Relaxed crystal structures

Cs2PtS2 (Immm), relaxed in r2SCAN+rVV10:
{"group": "Immm", "cell": {"a": 3.688, "b": 7.424, "c": 10.37}, "sites": [["Cs", "4i", 0, 0, 0.3083], ["Pt", "2b", 0, 0.5, 0.5], ["S", "4g", 0, 0.2035, 0]]}
